Relaxed crystal structures

Sc4AgAl3 (Pmmm), relaxed in r2SCAN:
{"group": "Pmmm", "cell": {"a": 3.405, "b": 4.783, "c": 9.588}, "sites": [["Sc", "1a", 0, 0, 0], ["Sc", "1c", 0, 0, 0.5], ["Sc", "2r", 0, 0.5, 0.2508], ["Ag", "1f", 0.5, 0.5, 0], ["Al", "1h", 0.5, 0.5, 0.5], ["Al", "2s", 0.5, 0, 0.2508]]}

Ru4Al3Ge (Pmmm), relaxed in r2SCAN:
{"group": "Pmmm", "cell": {"a": 2.987, "b": 4.218, "c": 8.432}, "sites": [["Ru", "1a", 0, 0, 0], ["Ru", "1c", 0, 0, 0.5], ["Ru", "2r", 0, 0.5, 0.2563], ["Al", "1f", 0.5, 0.5, 0], ["Al", "2s", 0.5, 0, 0.2441], ["Ge", "1h", 0.5, 0.5, 0.5]]}

Sc4IrAl3 (Pmmm), relaxed in r2SCAN:
{"group": "Pmmm", "cell": {"a": 3.5, "b": 4.622, "c": 9.118}, "sites": [["Sc", "1a", 0, 0, 0], ["Sc", "1c", 0, 0, 0.5], ["Sc", "2r", 0, 0.5, 0.2351], ["Ir", "1f", 0.5, 0.5, 0], ["Al", "1h", 0.5, 0.5, 0.5], ["Al", "2s", 0.5, 0, 0.2491]]}

Ni4ZnAl3 (Pmmm), relaxed in r2SCAN:
{"group": "Pmmm", "cell": {"a": 2.862, "b": 4.045, "c": 8.085}, "sites": [["Ni", "1a", 0, 0, 0], ["Ni", "1c", 0, 0, 0.5], ["Ni", "2r", 0, 0.5, 0.2534], ["Zn", "1f", 0.5, 0.5, 0], ["Al", "1h", 0.5, 0.5, 0.5], ["Al", "2s", 0.5, 0, 0.2484]]}
